Relaxed crystal structures

Rb2BaO2 (R-3m), relaxed in r2SCAN+rVV10:
{"group": "R-3m", "cell": {"a": 4.003, "c": 26.999}, "sites": [["Ba", "3a", 0, 0, 0], ["O", "6c", 0, 0, 0.3903], ["Rb", "6c", 0, 0, 0.2254]]}

Rb2Ba4O5 (P-3m1), relaxed in r2SCAN+rVV10:
{"group": "P-3m1", "cell": {"a": 3.94, "c": 18.396}, "sites": [["O", "1a", 0, 0, 0], ["Ba", "2d", "1/3", "2/3", 0.0858], ["O", "2d", "1/3", "2/3", 0.8284], ["Ba", "2c", 0, 0, 0.2575], ["O", "2d", "1/3", "2/3", 0.3424], ["Rb", "2d", "1/3", "2/3", 0.5817]]}

RbKBa4O5 (P2/m), relaxed in r2SCAN+rVV10:
{"group": "P2/m", "cell": {"a": 6.834, "b": 3.947, "c": 17.839, "beta": 90.38}, "sites": [["O", "1a", 0, 0, 0], ["O", "1e", 0.5, 0.5, 0], ["Ba", "2m", 0.3352, 0, 0.0885], ["Ba", "2n", 0.8346, 0.5, 0.0882], ["O", "2m", 0.6693, 0, 0.1768], ["O", "2n", 0.1703, 0.5, 0.1765], ["Ba", "2m", 0.0041, 0, 0.2644], ["Ba", "2n", 0.5051, 0.5, 0.2657], ["O", "2m", 0.3384, 0, 0.3542], ["O", "2n", 0.8405, 0.5, 0.3512], ["Rb", "2m", 0.6773, 0, 0.4299], ["K", "2n", 0.1715, 0.5, 0.4189]]}

CsKBa4O5 (P2/m), relaxed in r2SCAN+rVV10:
{"group": "P2/m", "cell": {"a": 6.787, "b": 3.932, "c": 18.813, "beta": 92.19}, "sites": [["O", "1a", 0, 0, 0], ["O", "1e", 0.5, 0.5, 0], ["Ba", "2m", 0.3423, 0, 0.0845], ["Ba", "2n", 0.8421, 0.5, 0.0841], ["O", "2m", 0.6856, 0, 0.1684], ["O", "2n", 0.1839, 0.5, 0.1687], ["Ba", "2m", 0.0253, 0, 0.2526], ["Ba", "2n", 0.5276, 0.5, 0.2531], ["O", "2m", 0.372, 0, 0.337], ["O", "2n", 0.8673, 0.5, 0.3353], ["Cs", "2m", 0.7113, 0, 0.4216], ["K", "2n", 0.2091, 0.5, 0.4011]]}

CsK3Ba8O10 (P-3m1), relaxed in r2SCAN+rVV10:
{"group": "P-3m1", "cell": {"a": 7.864, "c": 18.34}, "sites": [["O", "1a", 0, 0, 0], ["O", "3e", 0.5, 0, 0], ["Ba", "2d", "1/3", "2/3", 0.9135], ["Ba", "6i", 0.1667, 0.8333, 0.0862], ["O", "2d", "1/3", "2/3", 0.1719], ["O", "6i", 0.8336, 0.1664, 0.1726], ["Ba", "2c", 0, 0, 0.2587], ["Ba", "6i", 0.4997, 0.5003, 0.2587], ["O", "2d", "1/3", "2/3", 0.6565], ["O", "6i", 0.167, 0.833, 0.3443], ["Cs", "2d", "1/3", "2/3", 0.4301], ["K", "6i", 0.8327, 0.1673, 0.4103]]}

Cs2Ba2SrO4 (R-3m), relaxed in r2SCAN+rVV10:
{"group": "R-3m", "cell": {"a": 3.86, "c": 48.479}, "sites": [["Sr", "3a", 0, 0, 0], ["O", "6c", 0, 0, 0.304], ["Ba", "6c", 0, 0, 0.3958], ["O", "6c", 0, 0, 0.0951], ["Cs", "6c", 0, 0, 0.2043]]}

Cs2Ba2SrO4 (P-3m1), relaxed in r2SCAN+rVV10:
{"group": "P-3m1", "cell": {"a": 3.859, "c": 16.231}, "sites": [["Sr", "1a", 0, 0, 0], ["O", "2d", "1/3", "2/3", 0.0875], ["Ba", "2d", "1/3", "2/3", 0.8135], ["O", "2c", 0, 0, 0.2842], ["Cs", "2d", "1/3", "2/3", 0.3855]]}

Cs2K2Ba5O7 (P-3m1), relaxed in r2SCAN+rVV10:
{"group": "P-3m1", "cell": {"a": 3.952, "c": 27.512}, "sites": [["O", "1a", 0, 0, 0], ["Ba", "2d", "1/3", "2/3", 0.0572], ["O", "2d", "1/3", "2/3", 0.8856], ["Ba", "2c", 0, 0, 0.1717], ["O", "2d", "1/3", "2/3", 0.2282], ["Cs", "2d", "1/3", "2/3", 0.7136], ["K", "2d", "1/3", "2/3", 0.4003], ["O", "2d", "1/3", "2/3", 0.5566], ["Ba", "1b", 0, 0, 0.5]]}

Cs2Ba2SrO4 (P3m1), relaxed in r2SCAN+rVV10:
{"group": "P3m1", "cell": {"a": 3.859, "c": 16.22}, "sites": [["Cs", "1a", 0, 0, 0], ["O", "1b", "1/3", "2/3", 0.1013], ["Sr", "1c", "2/3", "1/3", 0.1875], ["O", "1a", 0, 0, 0.2753], ["Ba", "1b", "1/3", "2/3", 0.3741], ["O", "1c", "2/3", "1/3", 0.4734], ["Ba", "1a", 0, 0, 0.5726], ["O", "1b", "1/3", "2/3", 0.6704], ["Cs", "1c", "2/3", "1/3", 0.7718]]}

Cs2Ba2SrO4 (C2/m), relaxed in r2SCAN+rVV10:
{"group": "I2/m", "cell": {"a": 9.651, "b": 5.616, "c": 8.219, "beta": 88.92}, "sites": [["Sr", "2a", 0, 0, 0], ["Ba", "4i", 0.1797, 0, 0.394], ["Cs", "4i", 0.3765, 0, 0.7901], ["O", "4i", 0.2409, 0, 0.088], ["O", "4i", 0.9464, 0, 0.2954]]}

Cs2Ba2SrO4 (R3m), relaxed in r2SCAN+rVV10:
{"group": "R3m", "cell": {"a": 3.86, "c": 48.48}, "sites": [["Cs", "3a", 0, 0, 0], ["O", "3a", 0, 0, 0.7005], ["Sr", "3a", 0, 0, 0.396], ["O", "3a", 0, 0, 0.0921], ["Ba", "3a", 0, 0, 0.7918], ["O", "3a", 0, 0, 0.4917], ["Ba", "3a", 0, 0, 0.1915], ["O", "3a", 0, 0, 0.8909], ["Cs", "3a", 0, 0, 0.5915]]}
